Relaxed structures from a DFT study of interstitial H in amorphous In-Zn oxide (In:Zn = 2:1)

They can include metastable forms and reference structures, such as a clean host or a free molecule. Learned potentials proposed many of the starting structures, and made any amorphous part.

A periodic cell (HIn48O96Zn24, charge +1), relaxed in r2SCAN:
169
Lattice="13.0218 0 0 0 13.0218 0 0 0 13.0218" pbc="T T T"
O 3.558 4.791 0.144
H 5.068 8.017 0.233
O 2.662 1.093 0.339
O 2.189 7.527 0.361
In 13.004 7.639 0.38
O 5.099 1.998 0.622
O 10.881 7.988 0.566
O 2.432 10.973 0.636
Zn 12.767 4.689 0.845
Zn 7.559 8.656 0.825
Zn 9.799 6.316 0.892
Zn 3.021 9.223 0.908
In 6.969 2.726 0.965
O 6.4 12.25 1.029
O 0.307 12.874 0.953
In 3.238 2.978 1.091
O 10.823 4.41 1.087
In 5.971 5.881 1.086
O 0.971 3.263 1.201
O 4.981 9.294 1.151
O 10.179 0.056 1.44
O 11.679 10.374 1.439
In 8.419 11.774 1.362
O 7.872 6.865 1.52
In 2.351 12.629 1.863
O 0.326 6.28 1.964
O 8.611 9.77 2.051
In 2.448 6.635 2.312
In 12.045 12.136 2.4
O 6.21 4.245 2.464
In 10.601 8.867 2.493
O 4.558 6.622 2.576
O 7.506 1.726 2.736
O 3.017 4.077 2.884
O 10.452 6.526 2.921
O 2.655 8.801 2.883
Zn 9.38 0.856 3.134
In 5.887 12.708 3.073
O 3.802 0.086 3.211
In 10.507 4.296 3.17
In 4.851 8.787 3.21
O 1.031 11.7 3.367
O 8.047 12.261 3.403
O 12.396 8.688 3.701
O 1.041 1.46 3.781
In 4.685 4.828 3.815
In 8.488 6.826 3.844
O 5.727 10.642 3.802
In 1.296 3.52 3.883
In 12.643 6.604 3.946
O 6.84 8.121 3.936
O 10.403 2.37 3.968
O 8.647 4.752 4.026
O 11.16 12.896 4.037
O 12.411 4.49 4.136
In 1.203 9.786 4.099
In 7.305 3.194 4.187
In 7.878 10.156 4.193
O 1.763 6.366 4.286
Zn 12.239 1.463 4.388
O 9.571 8.726 4.355
Zn 2.309 0.048 4.636
O 5.412 3.355 5.236
O 5.854 12.892 5.277
O 4.309 8.767 5.361
O 4.793 6.097 5.456
O 9.02 11.297 5.628
O 8.072 1.965 5.708
In 11.261 8.826 5.687
Zn 10.908 11.871 5.665
Zn 7.798 12.972 5.736
In 2.808 7.279 5.85
In 4.828 10.916 5.778
Zn 4.977 1.49 5.923
O 1.604 4.067 5.868
O 11.637 6.742 5.872
In 6.172 7.795 5.927
O 1.317 8.751 5.911
O 12.325 10.579 5.886
O 2.711 11.427 5.877
O 3.083 1.125 6.115
In 10.133 2.34 6.18
O 12.328 2.377 6.176
O 7.997 6.676 6.264
O 6.757 9.819 6.408
In 12.6 4.554 6.45
O 10.73 0.352 6.838
Zn 9.906 6.395 6.799
Zn 2.149 2.571 6.891
O 10.484 4.387 6.894
In 4.859 4.732 7.015
In 1.089 10.427 7.183
O 9.885 8.813 7.321
Zn 12.659 0.932 7.424
Zn 7.357 2.576 7.536
In 8.445 10.545 7.502
Zn 2.891 12.76 7.484
O 3.154 6.207 7.643
O 5.772 1.512 7.75
O 7.902 12.684 7.718
O 0.916 12.508 7.854
O 3.697 3.4 8.038
O 6.662 4.412 8.005
O 5.686 7.562 8.015
O 4.78 11.171 7.968
O 9.175 2.281 8.181
O 0.288 5.193 8.279
In 7.386 6.346 8.383
Zn 5.737 9.481 8.488
O 1.233 2.346 8.613
In 9.752 0.244 8.727
O 2.41 9.432 8.688
O 9.47 6.212 8.828
In 6.105 12.664 8.817
In 9.776 4.12 8.928
In 2.219 4.601 8.926
O 12.677 10.291 8.883
In 10.879 9.257 9.067
O 9.802 11.1 9.093
O 3.589 0.066 9.275
O 11.763 0.89 9.272
Zn 4.856 2.255 9.252
In 3.604 7.465 9.271
O 7.068 10.631 9.311
In 13.007 12.259 9.813
O 12.033 7.743 9.894
Zn 2.425 1.464 9.966
In 3.55 10.953 9.951
In 0.813 9 10.136
In 12.761 2.571 10.162
In 12.681 5.823 10.179
O 4.663 9.018 10.199
O 11.334 4.123 10.325
O 3.803 5.495 10.318
O 1.732 7.142 10.328
O 7.348 6.871 10.441
O 6.2 1.006 10.487
O 8.517 3.632 10.554
O 9.05 0.256 10.719
O 1.192 4.191 10.74
Zn 9.418 7.116 10.698
O 1.574 11.07 10.72
In 8.405 10.781 10.84
O 3.905 2.47 10.93
O 9.743 9.02 10.9
O 0.9 0.947 11.038
Zn 7.88 1.813 10.991
Zn 6.159 8.226 11.198
Zn 7.623 5.17 11.382
Zn 4.655 4.218 11.568
O 4.642 11.739 11.61
O 11.88 11.797 11.639
In 2.253 5.834 11.92
In 4.65 0.738 12.048
O 9.445 5.739 12.082
O 11.609 2.06 12.181
In 10.113 3.663 12.199
O 0.002 9.295 12.159
O 7.088 9.631 12.243
In 10.404 0.276 12.338
O 0.01 5.892 12.304
In 10.946 9.878 12.474
O 6.368 4.404 12.597
In 0.71 11.257 12.616
O 9.369 11.309 12.581
O 5.326 7.236 12.677
O 8.644 2.205 12.848
In 0.566 1.656 12.995
Zn 5.566 10.782 13.02

A periodic cell (HIn48O96Zn24, charge +1), relaxed in HSE06:
169
Lattice="13.0218 0 0 0 13.0218 0 0 0 13.0218" pbc="T T T"
O 3.498 4.773 0.129
H 5.087 8.034 0.262
O 2.638 1.097 0.366
O 2.181 7.54 0.366
In 13.008 7.636 0.361
O 5.084 2.011 0.589
O 10.896 7.988 0.571
O 2.406 10.97 0.643
Zn 7.556 8.665 0.837
Zn 12.769 4.703 0.852
Zn 9.805 6.313 0.894
Zn 3.035 9.236 0.918
O 0.29 12.86 0.944
In 6.936 2.749 0.975
In 3.217 2.973 1.087
O 10.823 4.411 1.097
In 5.984 5.894 1.106
O 6.414 12.226 1.05
O 0.95 3.255 1.205
O 4.99 9.302 1.179
O 10.173 0.052 1.407
O 11.644 10.373 1.448
In 8.432 11.777 1.35
O 7.873 6.871 1.53
In 2.331 12.619 1.861
O 0.33 6.305 1.964
O 8.62 9.781 2.047
In 2.437 6.687 2.319
In 12.044 12.123 2.394
O 6.201 4.264 2.47
In 10.611 8.85 2.494
O 4.538 6.613 2.577
O 7.542 1.781 2.724
O 3.034 3.996 2.911
O 10.448 6.528 2.927
O 2.67 8.818 2.894
Zn 9.38 0.887 3.092
In 5.877 12.643 3.081
O 3.803 0.022 3.192
In 10.511 4.298 3.175
In 4.86 8.778 3.226
O 1.017 11.673 3.351
O 8.039 12.269 3.383
O 12.396 8.675 3.705
O 1.04 1.444 3.788
In 4.671 4.818 3.811
In 8.493 6.827 3.842
O 5.753 10.613 3.841
In 1.291 3.493 3.876
O 10.412 2.379 3.972
O 8.652 4.761 4.017
In 12.648 6.599 3.951
O 6.852 8.12 3.953
O 11.158 12.886 4.015
O 12.419 4.492 4.124
In 1.191 9.774 4.086
In 7.316 3.208 4.188
In 7.898 10.16 4.16
O 1.768 6.394 4.283
O 9.575 8.73 4.34
Zn 12.234 1.448 4.39
Zn 2.35 0.048 4.64
O 5.433 3.361 5.229
O 5.847 12.88 5.268
O 4.791 6.086 5.447
O 4.327 8.756 5.363
O 8.988 11.28 5.619
O 8.081 1.974 5.702
In 11.239 8.816 5.689
Zn 10.888 11.868 5.65
Zn 7.786 12.975 5.737
O 1.583 4.054 5.848
In 2.817 7.293 5.844
In 4.838 10.905 5.806
Zn 4.99 1.493 5.92
O 11.627 6.748 5.859
In 6.184 7.792 5.937
O 1.349 8.782 5.901
O 12.296 10.557 5.904
O 2.74 11.435 5.894
O 3.095 1.138 6.122
In 10.135 2.327 6.181
O 12.319 2.361 6.176
O 8.005 6.676 6.263
In 12.607 4.524 6.452
O 6.725 9.805 6.488
O 10.721 0.342 6.841
Zn 9.908 6.349 6.79
Zn 2.155 2.581 6.896
O 10.505 4.365 6.901
In 4.866 4.744 7.006
In 1.082 10.432 7.179
O 9.888 8.845 7.333
Zn 12.649 0.924 7.435
Zn 7.364 2.585 7.528
In 8.448 10.549 7.505
Zn 2.892 12.767 7.488
O 3.153 6.238 7.635
O 7.917 12.68 7.72
O 5.785 1.501 7.751
O 0.913 12.494 7.851
O 3.692 3.433 8.03
O 6.659 4.422 7.985
O 5.699 7.54 8.011
O 4.785 11.204 7.996
O 9.186 2.281 8.174
O 0.3 5.206 8.26
In 7.389 6.337 8.38
Zn 5.751 9.486 8.477
O 1.22 2.349 8.611
In 9.759 0.242 8.734
O 2.401 9.457 8.692
O 9.461 6.186 8.817
In 6.137 12.662 8.822
In 9.787 4.106 8.935
In 2.223 4.63 8.918
O 12.677 10.298 8.892
In 10.888 9.265 9.067
O 9.792 11.097 9.107
Zn 4.83 2.229 9.226
O 3.565 0.082 9.289
O 11.774 0.879 9.277
In 3.593 7.479 9.267
O 7.076 10.642 9.324
In 13.018 12.259 9.811
O 12.051 7.74 9.863
In 3.551 10.968 9.946
Zn 2.402 1.48 9.977
In 0.811 9.01 10.129
In 12.76 2.573 10.162
In 12.686 5.823 10.16
O 4.665 9.018 10.175
O 11.344 4.121 10.318
O 3.784 5.515 10.317
O 1.742 7.174 10.335
O 7.349 6.858 10.434
O 6.211 0.982 10.488
O 8.524 3.635 10.546
O 9.097 0.303 10.722
O 1.184 4.215 10.709
Zn 9.408 7.097 10.691
O 1.575 11.079 10.718
In 8.413 10.721 10.84
O 3.914 2.466 10.915
O 9.77 9.002 10.902
Zn 7.887 1.813 11.008
O 0.88 0.97 11.055
Zn 6.144 8.204 11.196
Zn 7.625 5.155 11.392
Zn 4.627 4.226 11.579
O 4.612 11.75 11.626
O 11.892 11.789 11.637
In 2.24 5.847 11.909
In 4.653 0.747 12.023
O 9.448 5.726 12.087
O 11.597 2.063 12.192
In 10.104 3.655 12.211
O 13.016 9.298 12.157
O 7.083 9.616 12.237
In 10.436 0.254 12.318
O 0.019 5.897 12.293
In 10.949 9.876 12.484
O 6.344 4.435 12.609
In 0.713 11.254 12.603
O 9.366 11.296 12.56
O 5.34 7.254 12.714
O 8.602 2.266 12.86
In 0.548 1.65 13.014
Zn 5.575 10.787 13.013

A periodic cell (In48O96Zn24), relaxed in r2SCAN:
168
Lattice="13.0218 0 0 0 13.0218 0 0 0 13.0218" pbc="T T T"
O 3.663 4.821 0.181
O 2.674 1.102 0.338
In 13.02 7.574 0.285
O 2.21 7.676 0.42
O 5.09 2.038 0.601
O 10.894 8.022 0.566
O 2.507 10.965 0.636
Zn 12.8 4.65 0.777
Zn 9.856 6.327 0.843
Zn 3.268 9.27 0.936
O 0.347 12.845 0.934
In 6.971 2.751 0.967
In 5.841 5.91 1.01
Zn 7.246 8.74 0.972
In 3.214 3.013 1.081
O 10.819 4.35 1.093
O 6.431 12.293 1.052
O 0.966 3.225 1.225
O 5.221 9.371 1.278
O 10.183 0.069 1.445
In 8.44 11.775 1.389
O 7.754 6.894 1.485
O 11.652 10.406 1.463
O 0.362 6.272 1.918
In 2.371 12.626 1.858
O 8.549 9.777 2.089
In 2.425 6.709 2.34
In 12.065 12.169 2.394
O 6.207 4.291 2.465
In 10.578 8.887 2.473
O 4.521 6.646 2.601
O 7.525 1.768 2.736
O 10.427 6.516 2.835
O 3.013 4.053 2.902
O 2.715 8.859 2.903
Zn 9.379 0.878 3.135
In 10.486 4.275 3.149
In 5.894 12.692 3.1
O 3.813 0.078 3.217
In 4.872 8.787 3.291
O 1.046 11.702 3.362
O 8.054 12.293 3.442
In 8.432 6.816 3.644
O 12.387 8.667 3.677
O 1.02 1.444 3.786
In 4.676 4.835 3.808
In 1.266 3.507 3.858
In 12.609 6.581 3.892
O 5.755 10.647 3.878
O 10.386 2.372 3.992
O 8.648 4.784 4.048
O 6.837 8.107 3.983
O 11.171 12.902 4.037
O 12.389 4.487 4.1
In 1.182 9.78 4.071
In 7.295 3.224 4.192
In 7.895 10.146 4.225
O 1.725 6.406 4.28
O 9.563 8.677 4.337
Zn 12.227 1.472 4.426
Zn 2.315 0.063 4.639
O 5.398 3.361 5.245
O 5.858 12.906 5.296
O 4.33 8.764 5.427
O 4.778 6.09 5.467
O 9.059 11.273 5.633
O 8.064 1.988 5.713
In 11.262 8.801 5.66
Zn 10.939 11.883 5.671
Zn 7.818 12.978 5.715
O 1.578 4.102 5.831
O 11.63 6.714 5.848
In 2.802 7.273 5.835
O 12.329 10.558 5.85
In 4.845 10.922 5.832
Zn 4.957 1.494 5.919
O 1.329 8.762 5.885
O 2.742 11.461 5.901
In 6.195 7.771 5.974
O 3.053 1.185 6.106
In 10.128 2.364 6.2
O 12.311 2.418 6.186
O 7.938 6.643 6.413
O 6.794 9.801 6.445
In 12.604 4.603 6.484
O 10.743 0.367 6.835
Zn 9.864 6.42 6.817
Zn 2.108 2.642 6.91
O 10.479 4.415 6.921
In 4.809 4.709 7.025
In 1.088 10.424 7.16
O 9.923 8.77 7.317
Zn 12.686 0.977 7.461
Zn 7.345 2.584 7.542
In 8.492 10.528 7.51
Zn 2.837 12.817 7.468
O 3.128 6.194 7.625
O 5.762 1.504 7.744
O 7.924 12.675 7.695
O 0.891 12.465 7.837
O 6.597 4.385 8.043
O 4.824 11.161 8.004
O 3.626 3.403 8.082
O 5.651 7.584 8.055
O 9.164 2.277 8.188
O 0.35 5.188 8.325
O 1.139 2.183 8.54
In 7.335 6.311 8.463
Zn 5.806 9.491 8.539
O 2.425 9.411 8.627
In 9.754 0.226 8.723
In 6.144 12.671 8.818
In 9.746 4.131 8.938
O 9.445 6.223 8.878
O 12.7 10.255 8.875
In 2.267 4.657 9.107
In 3.638 7.569 9.101
In 10.927 9.181 9.073
O 9.847 11.061 9.09
O 3.575 0.071 9.246
Zn 4.819 2.221 9.236
O 11.735 0.83 9.3
O 7.113 10.66 9.319
O 12.175 7.686 9.822
In 12.996 12.21 9.806
Zn 2.37 1.442 9.935
In 3.574 10.975 9.927
In 0.866 8.961 10.118
In 12.726 2.518 10.155
O 4.647 9.056 10.21
O 11.287 4.067 10.318
O 3.971 5.454 10.256
In 12.728 5.727 10.268
O 1.934 7.174 10.435
O 6.186 1.017 10.482
O 8.471 3.637 10.548
O 7.314 6.901 10.491
O 9.034 0.231 10.713
O 1.098 4.037 10.749
Zn 9.368 7.108 10.738
O 1.605 11.027 10.695
O 3.854 2.432 10.912
O 9.799 8.99 10.898
In 8.438 10.738 10.856
O 0.894 0.864 11.037
Zn 7.877 1.809 10.993
Zn 6.076 8.224 11.319
Zn 7.588 5.173 11.396
Zn 4.668 4.095 11.575
O 4.638 11.763 11.614
O 11.905 11.769 11.657
In 3.173 6.475 11.996
In 4.63 0.752 12.056
O 9.395 5.719 12.104
O 0.028 9.282 12.144
O 11.613 2.027 12.189
In 10.116 3.659 12.197
O 7.074 9.654 12.229
In 10.401 0.262 12.33
O 12.615 5.857 12.316
O 5.08 7.142 12.548
In 10.979 9.885 12.484
O 6.372 4.366 12.601
In 0.775 11.226 12.604
O 9.382 11.298 12.599
O 8.645 2.191 12.839
In 0.58 1.64 12.968
Zn 5.615 10.845 12.997

A periodic cell (In48O96Zn24), relaxed in HSE06:
168
Lattice="13.0218 0 0 0 13.0218 0 0 0 13.0218" pbc="T T T"
O 3.631 4.821 0.192
In 0.041 7.591 0.264
O 2.667 1.098 0.36
O 2.218 7.693 0.428
O 5.085 2.048 0.574
O 10.953 8.036 0.558
O 2.481 10.963 0.639
Zn 12.843 4.665 0.775
Zn 10.065 6.277 0.789
O 0.336 12.837 0.923
In 6.944 2.786 0.979
In 5.787 5.916 1.011
Zn 7.218 8.758 0.97
Zn 3.279 9.29 0.953
In 3.21 3.005 1.089
O 10.865 4.324 1.094
O 6.448 12.27 1.076
O 0.985 3.22 1.192
O 5.215 9.398 1.315
O 10.178 0.065 1.409
In 8.458 11.774 1.38
O 7.641 6.918 1.478
O 11.609 10.415 1.469
O 0.376 6.305 1.918
In 2.357 12.614 1.853
O 8.556 9.779 2.077
In 2.414 6.779 2.36
In 12.064 12.163 2.383
O 6.184 4.309 2.474
In 10.596 8.871 2.462
O 4.487 6.638 2.619
O 7.585 1.847 2.721
O 10.413 6.516 2.783
O 2.728 8.882 2.925
O 3.041 3.933 2.954
Zn 9.38 0.915 3.087
In 5.882 12.613 3.108
O 3.814 0.013 3.199
In 10.494 4.28 3.15
In 4.891 8.772 3.313
O 1.028 11.682 3.342
O 8.048 12.304 3.424
In 8.401 6.813 3.513
O 12.396 8.648 3.672
O 1.014 1.441 3.802
In 4.659 4.824 3.818
In 1.27 3.488 3.887
In 12.636 6.576 3.905
O 5.79 10.612 3.924
O 10.393 2.389 3.995
O 8.65 4.813 4.018
O 6.854 8.099 4.019
O 11.17 12.898 4.013
O 12.401 4.493 4.073
In 1.169 9.781 4.067
In 7.309 3.251 4.193
In 7.923 10.136 4.189
O 1.743 6.414 4.289
O 9.571 8.664 4.301
Zn 12.215 1.468 4.427
Zn 2.351 0.068 4.638
O 5.425 3.371 5.252
O 5.85 12.894 5.284
O 4.353 8.748 5.435
O 4.769 6.077 5.472
In 11.234 8.783 5.649
O 9.032 11.243 5.621
Zn 10.921 11.877 5.649
O 8.07 2.005 5.707
Zn 7.806 12.981 5.707
O 1.54 4.097 5.842
O 11.615 6.708 5.829
In 2.815 7.286 5.838
Zn 4.971 1.497 5.915
O 1.358 8.785 5.873
O 12.3 10.528 5.854
In 4.853 10.908 5.859
O 2.764 11.462 5.906
In 6.213 7.759 6.003
O 3.064 1.197 6.111
In 10.124 2.355 6.204
O 12.29 2.414 6.188
In 12.592 4.589 6.502
O 7.915 6.632 6.491
O 6.764 9.778 6.539
O 10.732 0.355 6.832
Zn 9.841 6.391 6.818
Zn 2.112 2.647 6.923
O 10.484 4.403 6.934
In 4.813 4.721 7.032
In 1.076 10.421 7.153
O 9.932 8.783 7.323
Zn 12.675 0.972 7.464
Zn 7.344 2.596 7.536
In 8.494 10.529 7.511
Zn 2.835 12.816 7.465
O 3.122 6.226 7.63
O 5.774 1.493 7.744
O 7.94 12.668 7.687
O 0.885 12.447 7.823
O 4.827 11.201 8.021
O 3.613 3.434 8.082
O 6.574 4.385 8.062
O 5.639 7.566 8.077
O 9.169 2.278 8.183
O 0.346 5.205 8.323
O 1.115 2.172 8.534
In 7.317 6.296 8.502
Zn 5.817 9.506 8.525
O 2.415 9.429 8.622
In 9.758 0.221 8.723
In 6.178 12.673 8.818
In 9.746 4.118 8.949
O 9.434 6.196 8.895
O 12.697 10.255 8.878
In 2.263 4.695 9.103
In 3.632 7.6 9.099
In 10.934 9.179 9.069
O 9.834 11.048 9.096
Zn 4.797 2.201 9.213
O 3.547 0.085 9.252
O 11.741 0.815 9.3
O 7.118 10.681 9.336
O 12.192 7.686 9.813
In 13.007 12.208 9.791
Zn 2.35 1.456 9.94
In 3.58 10.998 9.925
In 0.868 8.971 10.108
In 12.723 2.511 10.153
O 4.647 9.082 10.189
O 11.288 4.051 10.319
O 3.942 5.461 10.27
In 12.708 5.72 10.262
O 6.193 0.996 10.48
O 8.475 3.639 10.547
O 7.314 6.888 10.516
O 1.961 7.221 10.45
O 9.079 0.277 10.712
O 1.083 4.047 10.715
Zn 9.362 7.09 10.74
O 1.608 11.041 10.68
O 3.858 2.427 10.9
O 9.823 8.974 10.901
In 8.44 10.676 10.857
O 0.88 0.875 11.045
Zn 7.879 1.808 11.008
Zn 6.051 8.213 11.316
Zn 7.605 5.159 11.434
Zn 4.637 4.099 11.584
O 4.602 11.782 11.635
O 11.918 11.761 11.647
In 4.628 0.766 12.038
In 3.163 6.48 12.003
O 9.423 5.697 12.115
O 0.039 9.3 12.137
O 11.61 2.014 12.192
In 10.113 3.626 12.204
O 7.055 9.65 12.221
In 10.434 0.233 12.304
O 12.633 5.879 12.312
In 10.995 9.891 12.482
O 6.341 4.391 12.611
O 5.04 7.165 12.563
In 0.788 11.239 12.578
O 9.382 11.284 12.574
O 8.606 2.245 12.852
In 0.579 1.631 12.973
Zn 5.621 10.862 12.99

A periodic cell (HIn48O96Zn24, charge +1), relaxed in r2SCAN:
169
Lattice="13.0218 0 0 0 13.0218 0 0 0 13.0218" pbc="T T T"
O 3.544 4.753 0.16
O 2.697 1.04 0.349
O 2.21 7.499 0.347
In 13.014 7.625 0.385
O 5.099 2.032 0.6
O 10.895 7.99 0.564
O 2.52 10.834 0.622
Zn 3.276 9.092 0.798
Zn 12.771 4.658 0.852
Zn 9.749 6.359 0.886
O 0.38 12.794 0.946
In 6.965 2.755 0.985
Zn 7.293 8.753 0.978
O 6.424 12.279 1.041
In 3.225 2.942 1.132
O 10.834 4.396 1.094
In 5.916 5.927 1.057
O 0.984 3.228 1.172
O 5.224 9.27 1.207
O 10.212 0.064 1.447
In 8.443 11.779 1.371
O 7.79 6.904 1.497
O 11.681 10.37 1.453
In 2.442 12.511 1.827
O 0.336 6.262 1.964
O 8.581 9.781 2.08
In 2.452 6.642 2.312
In 12.083 12.133 2.403
O 6.217 4.274 2.467
In 10.582 8.871 2.486
O 4.558 6.623 2.574
O 7.478 1.727 2.752
O 2.717 8.8 2.835
O 3.015 4.062 2.912
O 10.411 6.532 2.884
Zn 9.396 0.857 3.138
In 5.923 12.737 3.09
O 3.824 0.087 3.198
In 10.499 4.299 3.165
In 4.866 8.801 3.25
O 1.086 11.68 3.357
O 8.078 12.282 3.415
O 12.403 8.68 3.684
O 1.032 1.476 3.809
In 4.692 4.837 3.814
In 8.465 6.826 3.817
O 5.748 10.664 3.834
In 1.299 3.528 3.927
In 12.647 6.604 3.943
O 10.393 2.375 3.978
O 8.65 4.762 4.044
O 6.84 8.125 3.964
In 1.237 9.749 4.047
O 11.193 12.893 4.038
O 12.404 4.497 4.135
In 7.305 3.204 4.197
In 7.892 10.169 4.214
O 1.767 6.387 4.287
Zn 12.232 1.476 4.407
O 9.574 8.72 4.359
Zn 2.318 0.064 4.612
O 5.413 3.369 5.249
O 5.87 12.913 5.291
O 4.317 8.777 5.387
O 4.783 6.104 5.465
O 9.034 11.308 5.642
O 8.072 1.985 5.725
In 11.266 8.83 5.68
Zn 10.922 11.888 5.676
In 4.845 10.933 5.8
Zn 7.813 12.989 5.751
Zn 4.979 1.501 5.929
O 1.595 4.107 5.9
O 11.631 6.742 5.864
In 2.817 7.281 5.863
O 1.336 8.765 5.884
O 12.322 10.58 5.89
O 2.736 11.457 5.892
In 6.178 7.8 5.956
O 3.079 1.159 6.101
In 10.13 2.361 6.195
O 12.32 2.405 6.188
O 7.977 6.673 6.31
O 6.774 9.823 6.424
In 12.576 4.579 6.46
O 10.736 0.373 6.843
Zn 9.891 6.425 6.822
Zn 2.143 2.591 6.9
O 10.467 4.409 6.913
In 4.865 4.728 7.019
In 1.096 10.438 7.162
O 9.894 8.804 7.322
Zn 12.668 0.962 7.448
In 8.459 10.552 7.513
Zn 2.878 12.786 7.467
Zn 7.361 2.587 7.556
O 3.162 6.208 7.664
O 7.912 12.695 7.729
O 5.773 1.521 7.755
O 0.912 12.512 7.855
O 6.652 4.415 8.036
O 5.672 7.57 8.04
O 4.805 11.169 7.985
O 3.685 3.42 8.064
O 9.178 2.291 8.2
O 0.272 5.208 8.287
In 7.375 6.352 8.422
Zn 5.762 9.486 8.511
O 1.203 2.336 8.602
In 9.761 0.253 8.737
O 2.419 9.417 8.666
In 6.117 12.672 8.826
In 9.77 4.133 8.949
In 2.209 4.64 8.919
O 9.465 6.223 8.858
O 12.693 10.284 8.875
In 10.889 9.258 9.067
O 9.824 11.109 9.093
O 3.591 0.069 9.254
O 11.765 0.88 9.294
Zn 4.855 2.255 9.253
In 3.62 7.486 9.276
O 7.091 10.64 9.319
In 13.013 12.243 9.82
Zn 2.414 1.456 9.934
O 12.048 7.742 9.88
In 3.56 10.959 9.932
In 0.827 8.977 10.112
In 12.76 2.561 10.186
In 12.663 5.82 10.187
O 4.664 9.045 10.212
O 11.335 4.114 10.345
O 1.744 7.112 10.315
O 3.873 5.536 10.411
O 6.204 1.016 10.495
O 7.339 6.906 10.471
O 8.513 3.639 10.575
O 9.059 0.255 10.735
O 1.21 4.19 10.724
Zn 9.394 7.138 10.727
O 1.593 11.051 10.708
O 3.884 2.442 10.92
O 9.761 9.032 10.899
In 8.428 10.798 10.851
O 0.914 0.937 11.034
Zn 7.886 1.813 11.017
Zn 6.17 8.311 11.261
Zn 7.615 5.184 11.396
Zn 4.643 4.113 11.613
O 4.636 11.749 11.611
O 11.922 11.777 11.658
H 4.826 6.48 11.808
In 2.227 5.792 11.931
In 4.648 0.74 12.055
O 9.439 5.741 12.098
O 0.016 9.261 12.145
O 11.63 2.048 12.197
In 10.113 3.659 12.221
O 7.101 9.689 12.246
In 10.437 0.259 12.339
O 0.006 5.872 12.309
O 5.183 7.099 12.473
In 10.965 9.874 12.479
O 6.363 4.409 12.609
In 0.775 11.181 12.62
O 9.399 11.314 12.595
O 8.639 2.216 12.872
In 0.593 1.593 13.004
Zn 5.593 10.827 13.011
